Relaxed structures: KGaCr2O8

One point defect at a time was put into KGaCr2O8: O vacancy (site 1 of 3); Cr vacancy; K interstitial. The perfect cell has 36 atoms. Its lattice was held, and the atoms relaxed.

KGaCr2O8 (C2/m), relaxed in r2SCAN:
{"group": "C2/m", "cell": {"a": 8.527, "b": 5.442, "c": 7.674, "beta": 95.21}, "sites": [["Cr", "4i", 0.1242, 0.5, 0.2961], ["Ga", "2c", 0, 0, 0.5], ["K", "2a", 0, 0, 0], ["O", "4i", 0.1834, 0.5, 0.1048], ["O", "4i", 0.2289, 0, 0.5519], ["O", "8j", 0.0161, 0.2485, 0.3181]]}

KGaCr2O8 (C2/m), relaxed in PBEsol:
{"group": "C2/m", "cell": {"a": 8.606, "b": 5.437, "c": 7.684, "beta": 94.24}, "sites": [["Cr", "4i", 0.1282, 0.5, 0.2959], ["Ga", "2c", 0, 0, 0.5], ["K", "2a", 0, 0, 0], ["O", "4i", 0.188, 0.5, 0.1038], ["O", "4i", 0.2267, 0, 0.5544], ["O", "8j", 0.0206, 0.2478, 0.3182]]}

A neutral O vacancy (site 1 of 3) in KGaCr2O8 (C2/m), 36-atom cell, spin-polarized, relaxed in r2SCAN:
35
Lattice="-8.5271 0 0.0552 3.6156 -2.7208 7.6187 -4.2635 8.1624 0.0276" pbc="T T T"
O -2.857 -0.052 0.793
O -7.044 2.764 0.861
O -2.733 5.45 0.877
Cr -3.536 -0.003 2.234
Cr -7.673 2.725 2.325
Cr -3.389 5.447 2.329
O -0.036 1.303 2.422
O -4.426 1.389 2.384
O -8.62 4.08 2.524
O -4.334 4.085 2.482
O -8.727 6.799 2.461
O -4.307 6.85 2.474
O -2.413 0.004 3.439
O -6.519 2.737 3.472
O -2.262 5.433 3.501
Ga -0.579 0.003 3.725
Ga -4.581 2.707 3.87
Ga -8.842 5.457 3.921
O -2.615 2.713 4.186
O -6.878 5.449 4.203
O -0.509 -1.301 5.133
O -0.49 1.309 5.119
O -4.818 1.444 5.225
O -4.787 4.132 5.227
O -4.797 -1.457 5.268
Cr -1.461 2.671 5.336
O -9.045 4.026 5.268
Cr -5.73 5.488 5.363
Cr -5.578 -0.005 5.735
O -2.084 2.624 6.805
O -6.368 5.517 6.825
O -6.472 0.004 7.063
K -0.638 0.044 7.614
K -0.616 5.349 7.632
K -4.877 2.766 7.666

A neutral O vacancy (site 1 of 3) in KGaCr2O8 (C2/m), 36-atom cell, spin-polarized, relaxed in PBEsol:
35
Lattice="-8.606 0 -0.0204 3.717 -2.7185 7.6714 -4.303 8.1555 -0.0102" pbc="T T T"
O -2.839 -0.063 0.761
O -7.061 2.759 0.799
O -2.684 5.455 0.864
Cr -3.516 -0.005 2.207
Cr -7.689 2.719 2.269
Cr -3.356 5.45 2.312
O 0.024 1.298 2.433
O -4.407 1.394 2.357
O -4.307 4.085 2.447
O -8.755 6.788 2.404
O -4.28 6.852 2.445
O -8.645 4.074 2.459
O -2.384 0.002 3.411
O -6.528 2.735 3.414
O -2.236 5.435 3.497
Ga -0.554 0.002 3.731
Ga -4.583 2.713 3.827
Ga -8.887 5.445 3.849
O -2.622 2.709 4.204
O -6.926 5.443 4.18
O -0.504 -1.303 5.144
O -0.482 1.309 5.131
O -4.829 -1.444 5.249
O -4.856 1.432 5.195
O -9.124 4.035 5.21
O -4.825 4.116 5.198
Cr -1.458 2.67 5.348
Cr -5.767 5.478 5.333
Cr -5.644 -0.005 5.636
O -2.078 2.617 6.822
O -6.402 5.508 6.801
O 2.055 0.007 6.968
K -0.614 0.041 7.631
K -4.838 2.771 7.647
K -0.543 5.345 7.652

A neutral Cr vacancy in KGaCr2O8 (C2/m), 36-atom cell, spin-polarized, relaxed in r2SCAN:
35
Lattice="-8.5271 0 0.0552 3.6156 -2.7208 7.6187 -4.2635 8.1624 0.0276" pbc="T T T"
K -4.421 2.79 0.07
K -8.457 5.559 0.08
K -12.703 8.092 0.16
O -2.871 5.405 0.819
O -2.742 0.001 0.87
O -6.993 2.762 0.947
Cr -3.391 0.029 2.331
Cr -3.466 5.403 2.303
Cr -7.647 2.731 2.399
O -0.001 1.314 2.472
O -4.32 1.396 2.462
O -4.397 4.04 2.506
O -8.596 6.817 2.54
O -4.374 6.781 2.527
O -8.613 4.08 2.555
O -2.281 5.379 3.418
O -2.232 0.061 3.48
O -6.528 2.739 3.58
Ga -0.305 0.013 3.878
Ga -4.597 2.704 3.931
Ga -8.924 5.484 3.893
O -6.789 -0.177 4.198
O -2.644 2.748 4.298
O -7.07 5.588 4.451
O -0.481 1.423 5.221
O -4.869 4.236 5.235
O -5.22 -1.327 5.324
O -0.636 -1.233 5.313
O -4.749 1.494 5.335
O -9.132 4.162 5.329
O -6.434 -0.757 5.359
Cr -1.476 2.749 5.432
Cr -5.823 5.545 5.515
O -2.09 2.699 6.907
O -6.351 5.486 7.024

A neutral Cr vacancy in KGaCr2O8 (C2/m), 36-atom cell, spin-polarized, relaxed in PBEsol:
35
Lattice="-8.606 0 -0.0204 3.717 -2.7185 7.6714 -4.303 8.1555 -0.0102" pbc="T T T"
K -4.464 2.8 0.033
K -8.522 5.573 -0.007
K -12.824 8.066 0.049
O -2.714 -0.007 0.836
O -2.864 5.391 0.776
O -7.013 2.763 0.877
Cr -3.36 0.029 2.302
Cr -7.669 2.729 2.333
Cr -3.446 5.391 2.269
O -4.289 1.4 2.426
O -8.552 1.309 2.454
O -4.378 4.026 2.475
O -8.636 4.081 2.489
O -8.611 6.811 2.473
O -4.354 6.772 2.495
O -2.195 0.061 3.448
O -2.247 5.369 3.374
O -6.544 2.738 3.511
Ga -8.974 5.483 3.822
Ga -0.267 0.01 3.885
Ga -4.613 2.701 3.896
O -6.837 -0.182 4.153
O -2.663 2.737 4.336
O -7.132 5.599 4.437
O -0.467 1.426 5.225
O -4.92 4.237 5.193
O -5.277 -1.323 5.297
O -0.64 -1.22 5.329
O -6.501 -0.782 5.317
O -4.777 1.5 5.304
O -9.215 4.168 5.262
Cr -1.469 2.747 5.448
Cr -5.87 5.549 5.487
O -2.056 2.693 6.938
O -6.383 5.48 7.005

A neutral K interstitial in KGaCr2O8 (C2/m), 36-atom cell, spin-polarized, relaxed in r2SCAN:
37
Lattice="-8.5271 0 0.0552 3.6156 -2.7208 7.6187 -4.2635 8.1624 0.0276" pbc="T T T"
K -4.146 2.794 0.035
O -2.77 0.045 0.816
O -6.98 2.731 0.887
O -2.732 5.406 0.86
K -6.385 -0.008 1.625
Cr -3.348 0.011 2.311
Cr -7.677 2.758 2.332
Cr -3.415 5.394 2.312
O -0.047 1.353 2.428
O -4.341 1.359 2.497
O -4.366 4.04 2.48
O -8.63 4.113 2.473
O -8.58 6.8 2.479
O -4.312 6.803 2.46
O -2.183 0.006 3.468
O -6.534 2.73 3.498
O -2.255 5.434 3.465
Ga -0.312 -0.004 3.869
Ga -4.589 2.704 3.892
Ga -8.836 5.462 3.877
O -2.653 2.721 4.245
O -6.89 5.435 4.188
O -6.937 0.001 4.252
O -4.81 -1.364 5.227
O -0.564 1.359 5.248
O -9.072 4.089 5.244
O -0.582 -1.361 5.252
O -4.837 1.381 5.279
O -4.828 4.078 5.256
Cr -5.766 -0.003 5.439
Cr -1.494 2.732 5.392
Cr -5.788 5.433 5.389
O -6.513 5.411 6.819
O -6.419 -0.055 6.902
O -2.123 2.785 6.864
K -1.094 5.445 7.457
K -4.815 2.652 7.663

A neutral K interstitial in KGaCr2O8 (C2/m), 36-atom cell, spin-polarized, relaxed in PBEsol:
37
Lattice="-8.606 0 -0.0204 3.717 -2.7185 7.6714 -4.303 8.1555 -0.0102" pbc="T T T"
K -4.187 2.837 -0.009
O -2.741 0.072 0.793
O -6.969 2.7 0.83
O -2.719 5.41 0.823
K -6.378 -0.014 1.608
Cr -3.334 0.021 2.281
Cr -7.687 2.741 2.269
Cr -3.396 5.397 2.283
O 0.01 1.336 2.44
O -8.641 4.106 2.382
O -8.596 6.797 2.386
O -4.299 6.808 2.435
O -4.332 1.36 2.469
O -4.348 4.038 2.454
O -2.182 0.009 3.44
O -6.545 2.716 3.448
O -2.215 5.444 3.425
Ga -8.88 5.436 3.786
Ga -0.291 -0.007 3.875
Ga -4.611 2.726 3.872
O -6.942 5.439 4.143
O -6.973 -0.003 4.232
O -2.683 2.718 4.265
O -4.84 -1.366 5.179
O -0.567 1.35 5.25
O -9.151 4.085 5.164
O -0.587 -1.351 5.261
O -4.874 1.37 5.251
O -4.895 4.071 5.255
Cr -5.797 -0.015 5.398
Cr -1.499 2.73 5.396
Cr -5.85 5.44 5.362
O -6.601 5.44 6.785
O -6.428 -0.075 6.871
O -2.112 2.788 6.881
K -0.989 5.421 7.465
K -4.774 2.607 7.633
